Relaxed structures: P-4m2 InGaAs2(112) [zincblende (110)] on I4/mmm Bi2O2Se(103)

2 cells of InGaAs2(112) on 3 of Bi2O2Se(103), with [02-1] along [3-3-1]; the film is strained by +1.5% and −0.2% in the plane and −0.1% along its normal. The learned potential PET-MAD placed the film on the substrate, for up to three pairs of terminations. DFT then relaxed up to 6 Å on each side of the interface, with the rest of the substrate held and the rest of the film rigid, and the same atoms of each slab alone.

The strained slab of P-4m2 InGaAs2(112) [zincblende (110)] alone (44 As, 22 Ga and 22 In atoms), relaxed in r2SCAN+rVV10:
88
Lattice="-5.8267 -8.4443 0 5.8267 -8.4443 0 0 0 34.56" pbc="T T F"
As -0.802 -10.951 6.59
As -0.802 -2.507 6.59
As -1.038 -14.918 6.75
As -1.039 -6.474 6.749
In -5.548 -8.672 7.306
In 0.278 -8.672 7.306
Ga 0.291 -12.973 7.41
Ga 0.291 -4.528 7.41
In -2.192 -10.81 8.844
In 3.635 -10.809 8.844
As 2.19 -13.015 8.926
Ga -2.194 -6.6 8.933
Ga 3.633 -6.6 8.933
As 2.19 -4.571 8.926
As -3.643 -8.614 9.072
As 2.183 -8.614 9.072
As -0.743 -15.099 10.962
As -0.743 -6.655 10.961
In 0.679 -12.882 11.078
As -0.786 -10.698 11.095
Ga -5.131 -8.691 11.069
Ga 0.696 -8.691 11.069
In 0.679 -4.437 11.078
As -0.786 -2.253 11.096
As -3.655 -8.739 13.041
As 2.171 -8.739 13.041
Ga -2.212 -10.769 13.125
Ga 3.614 -10.769 13.125
In -2.209 -6.549 13.128
In 3.618 -6.549 13.128
As 2.173 -12.801 13.211
As 2.173 -4.357 13.211
As -0.742 -10.818 15.118
As -0.742 -2.373 15.118
Ga 0.701 -12.848 15.202
In -5.122 -8.627 15.205
In 0.705 -8.627 15.205
Ga 0.701 -4.404 15.202
As -0.74 -14.88 15.289
As -0.74 -6.436 15.289
As 2.171 -12.896 17.195
As 2.171 -4.452 17.195
In -2.209 -10.706 17.282
In 3.618 -10.706 17.282
Ga -2.212 -6.482 17.279
Ga 3.614 -6.482 17.279
As -3.653 -8.514 17.366
As 2.173 -8.514 17.366
As -0.742 -14.975 19.272
As -0.742 -6.531 19.272
In 0.705 -12.785 19.359
As -0.74 -10.593 19.443
Ga -5.126 -8.561 19.357
Ga 0.701 -8.561 19.357
In 0.705 -4.34 19.359
As -0.74 -2.149 19.443
As -3.655 -8.61 21.349
As 2.172 -8.61 21.349
Ga -2.212 -10.64 21.434
Ga 3.614 -10.64 21.434
In -2.209 -6.419 21.436
In 3.618 -6.419 21.436
As 2.173 -12.672 21.52
As 2.173 -4.227 21.52
Ga 0.693 -12.719 23.494
As -0.785 -10.708 23.457
In -5.15 -8.524 23.483
In 0.677 -8.523 23.483
Ga 0.693 -4.274 23.494
As -0.785 -2.263 23.457
As -0.75 -14.755 23.604
As -0.75 -6.311 23.604
As 2.189 -12.791 25.492
As 2.189 -4.347 25.492
As -3.647 -8.395 25.643
As 2.18 -8.395 25.643
Ga -2.202 -6.373 25.64
Ga 3.625 -6.373 25.64
In -2.192 -10.588 25.706
In 3.634 -10.588 25.706
Ga -5.533 -8.442 27.179
Ga 0.294 -8.442 27.179
In 0.283 -12.732 27.253
In 0.283 -4.288 27.253
As -1.031 -14.935 27.821
As -1.031 -6.491 27.821
As -0.817 -10.461 27.976
As -0.817 -2.017 27.976
